Relaxed structures from a DFT study of an N dangling bond (backed by three Ga) near the interface of Si3N4 on GaN(1-100)

They can include metastable forms and reference structures, such as a clean host or a free molecule. Learned potentials proposed many of the starting structures, and made any amorphous part.

A reaction's end (Ga80H19N150Si50, net moment 1 μB), relaxed in HSE06 under constraints:
299
Lattice="12.7344 0 0 0 10.3688 0 -0.7444 -0.0573 24.4299" pbc="T T T"
Ga 4.672 2.42 0.448
Ga 10.934 2.431 0.527
Ga 7.772 2.616 0.463
N 4.556 4.465 0.525
N 1.426 9.603 0.618
Ga 1.461 2.523 0.661
N 10.826 4.449 0.75
N 1.292 4.571 0.7
N 7.689 4.616 0.701
N 10.837 9.683 0.695
Ga 1.277 7.682 0.912
Ga 4.551 7.747 0.931
Ga 10.834 7.719 0.931
N 4.731 9.689 0.855
Ga 7.711 7.675 0.97
N 7.772 9.566 1.209
Ga 12.539 10.327 1.517
N 3.09 1.927 1.601
N 12.537 1.913 1.556
N 6.246 1.994 1.577
N 9.332 1.954 1.556
Ga 2.951 5.132 1.578
Ga 3.026 10.335 1.638
Ga 6.094 5.119 1.69
Ga 9.284 5.125 1.746
Ga 12.441 5.14 1.694
Ga 9.383 0.018 1.776
Ga 6.2 0.065 1.796
N 6.09 7.048 1.844
N 2.912 7.083 1.756
N 9.291 7.057 1.885
N 12.415 7.098 1.851
Ga 12.52 2.536 3.436
Ga 3.02 2.557 3.447
N 2.97 4.511 3.443
N 12.527 9.715 3.425
Ga 6.179 2.566 3.462
Ga 9.339 2.554 3.456
N 6.127 4.504 3.514
N 12.49 4.488 3.514
N 2.975 9.696 3.475
N 9.305 4.492 3.556
Ga 2.937 7.731 3.572
Ga 6.126 7.749 3.621
Ga 12.478 7.755 3.622
N 6.158 9.714 3.599
N 9.371 9.708 3.591
Ga 9.315 7.745 3.652
N 1.398 1.929 4.371
N 4.588 1.929 4.414
N 7.759 1.927 4.415
N 10.939 1.924 4.4
Ga 1.37 5.136 4.406
Ga 4.534 5.152 4.434
Ga 1.376 10.344 4.384
Ga 10.976 10.344 4.444
Ga 10.912 5.138 4.466
Ga 7.715 5.151 4.466
N 1.353 7.095 4.485
N 4.522 7.105 4.498
N 7.71 7.102 4.53
N 10.905 7.092 4.539
Ga 4.544 10.347 4.45
Ga 7.762 10.347 4.478
Ga 1.386 2.555 6.238
N 1.375 9.699 6.232
Ga 4.571 2.568 6.265
Ga 7.749 2.562 6.274
Ga 10.936 2.55 6.265
N 1.38 4.508 6.256
N 4.551 4.519 6.275
N 7.722 4.511 6.295
N 10.913 4.5 6.301
Ga 1.363 7.738 6.307
Ga 4.54 7.749 6.323
Ga 7.72 7.745 6.346
Ga 10.908 7.734 6.35
N 4.542 9.706 6.276
N 7.751 9.7 6.293
N 10.957 9.693 6.279
Ga 6.147 -0.018 7.171
N -0.196 1.915 7.192
N 2.973 1.931 7.188
N 6.155 1.938 7.212
N 9.345 1.919 7.197
Ga -0.214 5.131 7.2
Ga 9.312 5.137 7.229
Ga 2.964 5.151 7.207
Ga 6.137 5.156 7.226
N 2.949 7.105 7.226
N 6.125 7.111 7.248
N 9.306 7.091 7.249
N 12.511 7.087 7.225
Ga -0.19 10.329 7.198
Ga 2.949 10.344 7.183
Ga 9.354 10.333 7.179
Ga 2.981 2.579 9.037
N -0.21 4.482 9.036
Ga -0.242 7.72 9.049
Ga 2.951 7.751 9.05
N -0.18 9.677 9.032
N 2.959 9.708 9.014
N 6.15 9.721 8.981
N 9.345 9.676 8.989
Ga -0.191 2.531 9.053
Ga 9.345 2.548 9.053
Ga 6.162 2.588 9.069
N 2.983 4.529 9.054
N 6.144 4.532 9.064
N 9.293 4.496 9.068
Ga 9.285 7.721 9.082
Ga 6.131 7.765 9.079
Ga 4.566 0.029 9.874
Ga 7.756 -0.022 9.876
N 10.891 7.044 9.943
Ga 10.935 10.284 9.914
N 1.418 1.905 9.996
N 7.761 1.942 9.999
N 10.948 1.872 9.972
N 4.553 1.988 10.011
Ga 1.378 5.129 9.965
Ga 10.911 5.09 9.952
Ga 4.575 5.172 10.017
Ga 7.709 5.151 10.046
N 1.352 7.089 9.951
N 4.533 7.124 9.986
N 7.693 7.102 10.041
Ga 1.398 10.319 9.998
N 7.759 9.681 11.642
N 4.614 9.777 11.646
N 10.947 9.582 11.694
Ga 1.459 2.521 11.84
Ga 10.974 2.454 11.83
N 10.901 4.396 11.756
N 1.405 4.465 11.787
Ga 10.833 7.639 11.767
Ga 1.296 7.731 11.757
Ga 4.486 7.82 11.787
Ga 7.797 2.591 11.862
Ga 4.565 2.667 11.876
N 7.657 4.544 11.909
N 4.609 4.614 11.884
Ga 7.652 7.758 11.899
N 1.433 9.689 11.859
Ga 6.226 0.042 12.547
N 6.173 1.963 12.649
N -0.301 6.957 12.636
Ga 9.359 10.141 12.624
Ga -0.236 4.958 12.71
N 2.855 7.098 12.706
N 9.382 1.732 12.791
N -0.097 1.849 12.755
Ga 9.331 4.955 12.79
Ga 2.943 5.164 12.764
N 9.27 6.937 12.768
Ga -0.229 10.243 12.752
Ga 3.138 10.331 12.769
N 6.001 7.368 12.936
N 3.033 1.926 12.983
Ga 6.119 5.297 13.045
H 6.165 2.14 13.654
N 3.845 9.161 14.138
H 11.968 9.875 14.145
Si 2.673 7.978 14.23
N 8.963 9.192 14.207
Si -0.297 7.416 14.303
N 9.299 3.878 14.372
N -0.31 4.044 14.352
N 3.169 4.347 14.415
Si 9.277 7.537 14.445
Si 5.457 8.55 14.354
N 6.374 9.965 14.373
Si 9.582 2.189 14.51
Si -0.106 2.383 14.46
N 1.059 8.445 14.614
Si 2.908 2.665 14.652
N 6.016 4.998 14.993
N 10.881 7.504 14.963
N 11.167 1.776 15.121
Si 7.879 10.036 15.188
N 1.398 2.149 15.398
N 0.288 6.288 15.429
H 11.173 0.857 15.546
Si 4.473 4.425 15.528
N 8.42 6.316 15.491
N 8.586 1.224 15.626
N 2.877 7.151 15.693
N 4.264 2.658 15.81
N 5.575 7.576 15.755
Si 9.176 4.679 15.856
Si -0.364 4.824 15.852
H 10.938 7.277 15.948
Si 6.757 6.305 16.035
Si 1.275 7.449 16.097
H 7.323 3.517 16.464
N 10.774 4.851 16.512
N 7.696 9.04 16.549
Si 4.196 7.119 16.694
H 6.723 8.784 16.679
N 2.218 0.114 16.905
N 8.252 3.554 16.88
N 4.262 5.377 16.986
Si 1.61 1.759 17.142
H 1.57 4.87 17.125
N 0.634 4.5 17.238
Si 8.649 1.878 17.293
Si 4.41 2.246 17.473
N 0.79 8.026 17.571
H 9.902 9.778 17.602
N 6.605 6.26 17.895
Si 1.031 9.724 17.864
N 12.037 9.948 17.947
N 4.772 0.607 18.029
Si 8.524 9.466 17.956
N 2.837 2.526 18.143
Si 10.862 5.339 18.121
N 3.839 8.104 18.079
Si 3.423 9.847 18.102
N 5.612 3.295 18.232
Si 5.367 5.095 18.25
N 7.731 0.669 18.298
N 0.23 1.997 18.274
N 10.095 2.11 18.279
N 10.904 7.032 18.305
Si 12.077 8.214 18.472
Si 11.494 1.047 18.712
Si 0.364 3.697 18.728
H 2.331 6.194 18.853
Si 6.201 0.282 19.019
N 9.331 5.129 18.966
N 8.457 8.072 18.969
N 11.569 4.216 19.24
N 2.086 9.848 19.242
Si 6.851 7.512 19.277
Si 9.956 3.517 19.405
Si 9.535 6.834 19.388
Si 3.415 7.003 19.408
N 6.037 9.012 19.397
N 4.759 5.859 19.705
Si 5.789 2.78 19.898
Si 2.751 2.892 19.863
N 1.561 4.175 19.918
H 7.495 4.37 19.861
N -0.151 8.371 20.08
H 5.352 8.941 20.143
N 11.042 0.459 20.365
N 6.011 1.185 20.501
N 4.308 3.274 20.5
Si 1.478 8.925 20.52
N 6.949 3.867 20.563
N 2.812 7.827 20.811
N 9.439 2.833 20.927
N 2.101 1.819 21.001
H 12.058 3.35 20.957
N 9.996 6.864 21.002
N 6.865 7.232 21.004
Si 4.774 4.806 21.108
H 10.703 6.155 21.199
Si 11.87 9.508 21.172
H 6.921 6.27 21.294
H 2.744 1.131 21.363
Si 1.743 4.978 21.469
Si 10.606 1.706 21.556
N -0.652 2.535 21.56
N 0.694 9.779 21.808
Si 8.011 3.267 21.855
N 3.345 5.217 21.878
Si 0.944 2.318 22.152
Si 5.86 1.026 22.287
N 1.157 6.384 22.366
Si 9.798 7.806 22.374
Si 6.937 8.276 22.444
H 11.564 3.899 22.479
Si 2.617 7.444 22.501
N 10.981 9.052 22.538
N 8.532 8.993 22.597
N 1.207 3.914 22.663
N 5.576 4.861 22.68
N 5.739 9.6 22.666
N 7.07 2.17 22.878
N 8.444 4.614 22.854
N 11.45 4.842 22.869
N 2.687 9.177 23.107
N 10.119 1.308 23.189
N 4.414 1.256 23.302
Si 0.327 5.191 23.432
Si 4.07 5.294 23.431
Si 9.81 10.001 23.382
Si 1.215 10.075 23.384
Si 6.991 5.339 23.521
Si 4.188 9.918 23.531
N 1.014 1.383 23.563
Si 9.95 5.154 23.581
N 6.886 7.035 23.648
N 9.893 6.815 23.734
N 3.738 6.923 23.682
H 7.864 0.665 23.781
H 0.003 6.806 24.089
H 7.657 0.035 24.171

A reaction's end (Ga80H19N150Si50, net moment 1 μB), relaxed in HSE06:
299
Lattice="12.7344 0 0 0 10.3688 0 -0.7444 -0.0573 24.4299" pbc="T T T"
H 7.706 9.901 0.003
Ga 4.681 2.418 0.459
Ga 10.937 2.436 0.535
Ga 7.782 2.59 0.459
N 4.555 4.466 0.535
N 1.425 9.606 0.624
Ga 1.463 2.525 0.666
N 1.291 4.574 0.704
N 7.687 4.604 0.708
N 10.844 9.688 0.698
N 10.824 4.454 0.759
Ga 1.277 7.684 0.918
Ga 4.549 7.748 0.938
Ga 10.834 7.723 0.937
N 4.731 9.688 0.862
Ga 7.71 7.708 0.972
N 7.765 9.647 0.988
N 9.335 1.946 1.549
Ga 12.539 10.333 1.526
N 3.091 1.929 1.606
N 12.54 1.918 1.562
N 6.25 1.987 1.586
Ga 2.95 5.133 1.584
Ga 3.027 10.337 1.644
Ga 9.352 0.008 1.741
Ga 6.099 5.125 1.693
Ga 9.275 5.134 1.746
Ga 12.44 5.142 1.699
Ga 6.217 0.051 1.8
N 2.911 7.083 1.762
N 6.099 7.061 1.846
N 9.28 7.073 1.884
N 12.413 7.1 1.855
Ga 12.519 2.539 3.442
N 2.967 4.512 3.448
N 12.524 9.717 3.429
Ga 3.019 2.558 3.452
Ga 6.178 2.569 3.462
Ga 9.336 2.554 3.45
N 6.125 4.508 3.517
N 12.489 4.491 3.519
N 2.974 9.698 3.48
N 9.302 4.494 3.554
Ga 2.935 7.733 3.577
Ga 6.126 7.749 3.628
Ga 12.476 7.758 3.626
N 6.164 9.712 3.594
N 9.353 9.713 3.559
Ga 9.309 7.749 3.654
N 1.397 1.931 4.375
N 4.588 1.93 4.417
N 7.758 1.931 4.418
N 10.934 1.925 4.398
Ga 1.368 5.138 4.411
Ga 4.532 5.153 4.438
Ga 1.374 10.346 4.388
Ga 4.549 10.348 4.448
Ga 10.96 10.345 4.429
Ga 10.907 5.14 4.467
Ga 7.714 5.152 4.469
N 1.35 7.097 4.489
N 4.52 7.106 4.502
N 7.71 7.103 4.535
N 10.9 7.096 4.539
Ga 7.76 10.352 4.477
Ga 1.384 2.558 6.241
N 1.373 9.701 6.235
Ga 4.57 2.569 6.268
Ga 7.747 2.565 6.275
Ga 10.932 2.552 6.264
N 1.378 4.511 6.261
N 4.549 4.521 6.278
N 7.72 4.513 6.299
N 10.91 4.502 6.302
Ga 1.361 7.74 6.31
Ga 7.719 7.747 6.349
Ga 4.538 7.751 6.326
N 4.542 9.708 6.276
N 7.75 9.703 6.291
N 10.95 9.697 6.269
Ga 10.905 7.737 6.351
Ga 6.146 -0.016 7.172
N -0.2 1.917 7.193
N 2.971 1.933 7.191
N 6.154 1.94 7.215
N 9.344 1.922 7.2
Ga -0.217 5.133 7.202
Ga 9.31 5.139 7.232
Ga 2.962 5.153 7.211
Ga 6.135 5.158 7.229
N 2.947 7.107 7.229
N 12.508 7.09 7.226
Ga -0.196 10.331 7.194
Ga 2.948 10.346 7.183
Ga 9.352 10.336 7.18
N 6.124 7.113 7.251
N 9.305 7.093 7.253
Ga 2.979 2.582 9.039
N -0.212 4.485 9.038
N -0.184 9.68 9.031
N 2.958 9.711 9.016
N 6.149 9.724 8.982
N 9.343 9.679 8.99
Ga -0.194 2.533 9.055
Ga 6.161 2.591 9.072
Ga 9.344 2.55 9.056
N 2.981 4.531 9.058
N 6.143 4.534 9.067
N 9.292 4.499 9.071
Ga -0.244 7.723 9.05
Ga 9.284 7.724 9.084
Ga 2.95 7.754 9.053
Ga 6.13 7.767 9.082
Ga 4.564 0.031 9.876
Ga 7.754 -0.019 9.878
N 10.889 7.047 9.946
Ga 10.933 10.288 9.915
N 1.416 1.907 9.998
N 7.759 1.944 10.002
N 10.946 1.875 9.975
N 4.552 1.991 10.013
Ga 1.375 5.131 9.968
Ga 10.909 5.093 9.956
Ga 4.573 5.174 10.021
Ga 7.707 5.153 10.05
N 1.349 7.092 9.954
N 4.531 7.127 9.989
N 7.692 7.105 10.044
Ga 1.395 10.321 9.998
N 7.757 9.684 11.644
N 4.613 9.779 11.648
N 10.945 9.586 11.696
Ga 1.457 2.523 11.843
Ga 10.972 2.457 11.833
N 10.899 4.399 11.759
N 1.404 4.468 11.791
Ga 10.831 7.643 11.77
Ga 1.295 7.734 11.759
Ga 4.484 7.822 11.79
Ga 7.796 2.594 11.865
Ga 4.564 2.67 11.878
N 7.656 4.547 11.912
N 4.608 4.617 11.887
Ga 7.651 7.761 11.902
N 1.432 9.692 11.86
Ga 6.224 0.045 12.55
N -0.303 6.961 12.64
Ga 9.357 10.145 12.626
N 6.171 1.966 12.652
Ga -0.237 4.961 12.715
N 2.853 7.1 12.709
N 9.38 1.736 12.795
N -0.098 1.852 12.758
Ga 9.33 4.958 12.794
Ga 2.942 5.165 12.768
N 9.268 6.941 12.772
Ga -0.23 10.246 12.754
Ga 3.136 10.333 12.771
N 6 7.37 12.94
N 3.032 1.928 12.986
Ga 6.118 5.3 13.048
H 6.164 2.142 13.657
N 3.844 9.163 14.142
H 11.968 9.874 14.145
Si 2.672 7.98 14.233
N 8.962 9.197 14.21
Si -0.298 7.421 14.305
N 9.299 3.882 14.377
N -0.312 4.047 14.357
N 3.169 4.348 14.419
Si 9.275 7.541 14.449
Si 5.456 8.552 14.358
N 6.372 9.968 14.376
Si 9.581 2.193 14.514
Si -0.107 2.386 14.464
N 1.059 8.448 14.618
Si 2.908 2.667 14.656
N 6.015 5 14.997
N 10.88 7.508 14.967
N 11.166 1.778 15.125
Si 7.878 10.041 15.191
N 1.398 2.151 15.401
N 0.285 6.291 15.431
H 11.171 0.858 15.547
Si 4.473 4.427 15.533
N 8.418 6.321 15.494
N 8.584 1.229 15.631
N 2.876 7.152 15.697
N 4.263 2.66 15.817
N 5.574 7.579 15.759
Si 9.175 4.684 15.86
Si -0.366 4.828 15.856
H 10.937 7.276 15.95
Si 6.755 6.307 16.038
Si 1.273 7.451 16.1
H 7.322 3.523 16.466
N 10.771 4.858 16.519
N 7.695 9.045 16.551
Si 4.195 7.121 16.699
H 6.723 8.785 16.679
N 2.217 0.115 16.91
N 8.249 3.56 16.885
N 4.262 5.378 16.992
Si 1.61 1.761 17.145
H 1.571 4.874 17.126
N 0.633 4.506 17.241
Si 8.646 1.884 17.298
Si 4.41 2.248 17.481
N 0.787 8.027 17.574
H 9.898 9.785 17.612
N 6.604 6.262 17.9
Si 1.03 9.726 17.867
N 12.037 9.951 17.946
N 4.769 0.608 18.036
Si 8.519 9.471 17.96
N 2.835 2.528 18.148
Si 10.858 5.344 18.129
N 3.838 8.105 18.084
Si 3.42 9.848 18.108
N 5.611 3.295 18.245
N 7.721 0.673 18.301
N 0.23 2.003 18.272
N 10.09 2.115 18.287
Si 5.367 5.095 18.257
N 10.899 7.038 18.317
Si 12.074 8.218 18.473
Si 11.497 1.053 18.709
Si 0.362 3.703 18.73
H 2.335 6.191 18.86
Si 6.196 0.283 19.03
N 9.329 5.134 18.977
N 8.449 8.077 18.97
N 11.567 4.22 19.243
N 2.083 9.848 19.247
Si 6.846 7.512 19.281
Si 9.955 3.523 19.415
Si 9.528 6.841 19.395
Si 3.416 7.003 19.414
N 6.031 9.012 19.408
N 4.764 5.862 19.713
Si 5.78 2.776 19.913
Si 2.745 2.893 19.867
N 1.558 4.177 19.922
H 7.499 4.347 19.897
N -0.153 8.371 20.081
H 5.341 8.941 20.149
N 11.063 0.468 20.362
N 5.993 1.18 20.513
N 4.299 3.279 20.507
Si 1.477 8.924 20.526
N 6.947 3.841 20.593
N 2.811 7.828 20.816
N 9.447 2.847 20.939
H 8.608 0.305 20.976
N 2.095 1.818 21.004
H 12.055 3.342 20.961
N 9.958 6.882 21.017
N 6.871 7.231 21.01
Si 4.771 4.807 21.117
H 10.661 6.17 21.227
Si 11.869 9.51 21.169
H 6.981 6.271 21.296
H 2.742 1.134 21.368
Si 1.741 4.98 21.473
Si 10.598 1.703 21.561
N -0.657 2.535 21.574
N 0.688 9.77 21.819
Si 8.014 3.235 21.883
N 3.342 5.228 21.883
Si 0.94 2.318 22.158
Si 5.879 1.012 22.304
N 1.152 6.385 22.369
Si 9.772 7.82 22.397
H 11.56 3.901 22.481
Si 2.616 7.439 22.505
Si 6.923 8.26 22.455
N 10.955 9.064 22.521
N 1.207 3.915 22.667
N 5.57 4.848 22.689
N 8.5 9.012 22.684
N 5.735 9.588 22.678
N 7.106 2.108 22.913
N 8.439 4.601 22.867
N 11.446 4.844 22.873
N 2.683 9.176 23.111
N 10.125 1.32 23.206
N 4.425 1.252 23.312
Si 0.323 5.191 23.436
Si 4.066 5.292 23.439
Si 9.823 10.019 23.394
Si 1.213 10.074 23.391
Si 6.984 5.327 23.531
Si 4.178 9.919 23.538
N 1.016 1.383 23.568
Si 9.946 5.152 23.588
N 9.889 6.815 23.741
N 3.736 6.923 23.69
N 6.88 7.023 23.657
H 0.004 6.812 24.092

A reaction's end (Ga80H17N150Si50, net moment 1 μB), relaxed in HSE06:
297
Lattice="12.7344 0 0 0 10.3688 0 -0.7444 -0.0573 24.4299" pbc="T T T"
Ga 4.68 2.424 0.447
Ga 7.786 2.588 0.445
Ga 10.944 2.442 0.52
N 4.556 4.469 0.525
N 1.427 9.608 0.615
Ga 1.466 2.529 0.658
N 10.831 4.457 0.748
N 1.294 4.577 0.697
N 7.692 4.604 0.699
N 10.851 9.691 0.687
Ga 1.278 7.687 0.909
Ga 4.551 7.748 0.93
Ga 10.835 7.724 0.927
N 4.724 9.69 0.856
Ga 7.71 7.685 0.962
N 7.765 9.593 1.113
N 9.34 1.953 1.537
Ga 12.544 10.336 1.517
N 3.093 1.932 1.599
N 12.543 1.921 1.554
N 6.252 1.995 1.575
Ga 2.952 5.136 1.576
Ga 3.024 10.341 1.637
Ga 9.372 0.024 1.717
Ga 6.1 5.118 1.684
Ga 9.281 5.128 1.737
Ga 12.443 5.145 1.691
Ga 6.202 0.066 1.779
N 2.911 7.086 1.753
N 6.094 7.051 1.839
N 12.415 7.103 1.846
N 9.288 7.064 1.877
Ga 12.521 2.542 3.433
Ga 3.021 2.561 3.445
Ga 9.338 2.554 3.443
N 2.97 4.515 3.441
N 12.527 9.719 3.42
Ga 6.181 2.569 3.455
N 6.127 4.507 3.51
N 9.305 4.493 3.547
N 12.491 4.494 3.511
N 2.973 9.7 3.472
N 9.355 9.715 3.544
Ga 2.936 7.735 3.569
Ga 6.127 7.75 3.615
Ga 9.311 7.749 3.642
Ga 12.478 7.759 3.618
N 6.162 9.715 3.582
N 1.398 1.933 4.368
N 4.59 1.931 4.409
N 7.761 1.931 4.408
N 10.936 1.926 4.39
Ga 1.37 5.14 4.404
Ga 4.535 5.154 4.43
Ga 1.375 10.348 4.381
Ga 4.547 10.35 4.44
Ga 10.965 10.347 4.42
Ga 10.909 5.141 4.46
Ga 7.716 5.152 4.46
N 1.351 7.099 4.481
N 4.522 7.108 4.494
N 7.711 7.105 4.524
N 10.901 7.098 4.531
Ga 7.761 10.352 4.463
Ga 1.386 2.559 6.234
N 1.374 9.702 6.228
Ga 4.572 2.57 6.261
Ga 7.75 2.565 6.267
Ga 10.935 2.553 6.256
N 1.38 4.512 6.254
N 4.552 4.522 6.271
N 7.723 4.513 6.29
N 10.912 4.503 6.294
Ga 1.363 7.741 6.303
Ga 7.721 7.748 6.339
Ga 10.906 7.738 6.342
Ga 4.54 7.752 6.318
N 4.544 9.709 6.268
N 7.752 9.704 6.279
N 10.951 9.698 6.259
Ga 6.149 -0.015 7.163
N -0.198 1.918 7.186
N 2.973 1.934 7.184
N 6.157 1.94 7.207
N 9.345 1.922 7.192
Ga -0.215 5.134 7.195
Ga 9.312 5.14 7.224
Ga 2.964 5.154 7.204
Ga 6.137 5.159 7.221
N 2.95 7.108 7.222
N 6.126 7.114 7.243
N 9.306 7.094 7.244
N 12.509 7.091 7.219
Ga -0.195 10.332 7.187
Ga 2.95 10.347 7.176
Ga 9.353 10.336 7.17
Ga -0.191 2.533 9.049
Ga 2.982 2.582 9.033
Ga 9.346 2.55 9.049
N -0.21 4.485 9.031
Ga -0.242 7.723 9.044
Ga 2.952 7.754 9.046
N -0.182 9.68 9.023
N 2.96 9.711 9.008
N 6.152 9.724 8.973
N 9.345 9.679 8.981
Ga 6.163 2.591 9.065
N 2.983 4.531 9.051
N 6.145 4.534 9.06
N 9.294 4.499 9.063
Ga 9.286 7.723 9.077
Ga 6.132 7.767 9.075
Ga 4.567 0.031 9.869
Ga 7.756 -0.02 9.871
Ga 10.911 5.092 9.949
N 10.891 7.046 9.939
N 1.351 7.092 9.947
Ga 10.935 10.287 9.908
N 1.418 1.907 9.992
N 7.762 1.944 9.995
N 10.948 1.875 9.969
N 4.554 1.99 10.006
Ga 1.378 5.131 9.962
Ga 4.576 5.174 10.014
Ga 7.709 5.153 10.043
N 4.534 7.127 9.982
N 7.694 7.105 10.037
Ga 1.397 10.321 9.991
N 7.76 9.683 11.637
N 4.615 9.778 11.641
N 10.947 9.585 11.688
Ga 1.46 2.522 11.837
Ga 10.975 2.456 11.827
N 10.902 4.399 11.753
N 1.407 4.467 11.785
Ga 10.834 7.642 11.763
Ga 1.297 7.733 11.753
Ga 4.487 7.822 11.784
Ga 7.799 2.593 11.858
Ga 4.566 2.669 11.873
N 7.659 4.546 11.906
N 4.61 4.616 11.881
Ga 7.653 7.76 11.896
N 1.434 9.691 11.853
Ga 6.227 0.043 12.543
N 6.174 1.965 12.646
N -0.3 6.96 12.634
Ga 9.36 10.144 12.62
Ga -0.235 4.96 12.709
N 2.856 7.099 12.704
Ga -0.228 10.245 12.747
N 9.383 1.735 12.789
N -0.095 1.851 12.753
Ga 9.333 4.957 12.789
Ga 2.945 5.164 12.763
N 9.271 6.94 12.765
Ga 3.139 10.332 12.765
N 6.002 7.369 12.934
N 3.035 1.927 12.981
Ga 6.121 5.299 13.044
H 6.167 2.141 13.65
N 3.847 9.161 14.135
H 11.969 9.873 14.138
Si 2.675 7.978 14.228
N 8.964 9.196 14.204
Si -0.295 7.42 14.3
N 9.302 3.881 14.371
N -0.31 4.046 14.352
N 3.174 4.347 14.414
Si 9.278 7.54 14.443
Si 5.459 8.551 14.352
N 6.375 9.967 14.369
Si 9.583 2.192 14.509
Si -0.104 2.385 14.459
N 1.062 8.447 14.613
Si 2.912 2.666 14.652
N 6.019 5 14.993
N 10.883 7.507 14.96
N 11.169 1.777 15.119
Si 7.88 10.039 15.185
N 1.401 2.15 15.397
N 0.288 6.29 15.426
H 11.175 0.858 15.544
Si 4.477 4.426 15.529
N 8.421 6.32 15.489
N 8.587 1.227 15.626
N 2.879 7.151 15.693
N 4.267 2.659 15.813
N 5.577 7.578 15.753
Si 9.178 4.682 15.855
Si -0.364 4.827 15.852
H 10.939 7.274 15.944
Si 6.76 6.308 16.035
Si 1.277 7.45 16.096
H 7.325 3.522 16.464
N 10.774 4.856 16.515
N 7.696 9.044 16.545
Si 4.198 7.119 16.694
H 6.723 8.788 16.676
N 2.222 0.115 16.905
N 8.254 3.557 16.88
N 4.267 5.377 16.989
Si 1.613 1.76 17.142
H 1.573 4.871 17.122
N 0.635 4.503 17.237
Si 8.649 1.881 17.294
Si 4.415 2.248 17.478
N 0.79 8.027 17.57
H 9.901 9.779 17.601
N 6.609 6.263 17.896
Si 1.033 9.725 17.862
N 12.039 9.95 17.945
N 4.774 0.61 18.038
Si 8.522 9.469 17.954
N 2.839 2.528 18.143
Si 10.861 5.342 18.125
N 3.841 8.105 18.079
Si 3.425 9.849 18.105
N 5.618 3.294 18.241
N 7.729 0.67 18.301
N 0.233 2 18.272
N 10.095 2.113 18.279
Si 5.375 5.095 18.252
N 10.903 7.036 18.311
Si 12.077 8.216 18.47
Si 11.496 1.05 18.709
Si 0.365 3.7 18.726
H 2.345 6.189 18.859
Si 6.203 0.283 19.03
N 9.332 5.132 18.974
N 8.452 8.077 18.967
N 11.569 4.218 19.24
N 2.086 9.85 19.242
Si 6.849 7.515 19.287
Si 9.957 3.518 19.409
Si 9.531 6.841 19.39
Si 3.425 7.005 19.411
N 6.032 9.013 19.404
N 4.776 5.865 19.71
Si 5.79 2.772 19.91
Si 2.752 2.893 19.862
N 1.562 4.176 19.918
H 7.501 4.355 19.895
N -0.149 8.371 20.078
H 5.346 8.943 20.151
N 11.047 0.463 20.363
N 6.015 1.178 20.517
N 4.308 3.276 20.499
Si 1.481 8.927 20.52
N 6.951 3.846 20.589
N 2.817 7.832 20.811
N 9.445 2.83 20.93
N 2.109 1.819 21.004
H 12.066 3.354 20.952
N 9.969 6.888 21.01
N 6.876 7.25 21.019
Si 4.781 4.804 21.111
H 10.678 6.182 21.219
Si 11.871 9.51 21.166
H 6.96 6.29 21.311
H 2.769 1.156 21.383
Si 1.748 4.982 21.467
Si 10.616 1.711 21.555
N -0.643 2.54 21.555
N 0.692 9.777 21.81
Si 8.019 3.236 21.877
N 3.35 5.224 21.875
Si 0.95 2.323 22.151
Si 5.892 1.01 22.315
N 1.161 6.388 22.363
Si 9.775 7.829 22.387
H 11.566 3.91 22.47
Si 2.621 7.447 22.499
Si 6.937 8.286 22.47
N 10.97 9.061 22.525
N 1.212 3.919 22.663
N 5.576 4.852 22.684
N 8.514 9.034 22.659
N 5.742 9.596 22.696
N 7.116 2.112 22.909
N 8.447 4.602 22.858
N 11.452 4.851 22.863
N 2.687 9.181 23.105
N 10.134 1.322 23.194
N 4.425 1.258 23.306
Si 0.329 5.197 23.429
Si 4.071 5.295 23.43
Si 9.828 10.021 23.383
Si 1.216 10.078 23.382
Si 6.993 5.328 23.523
Si 4.184 9.924 23.537
N 1.018 1.387 23.561
Si 9.95 5.159 23.578
N 6.892 7.025 23.649
N 9.887 6.82 23.731
N 3.742 6.926 23.681
H 0.004 6.814 24.083
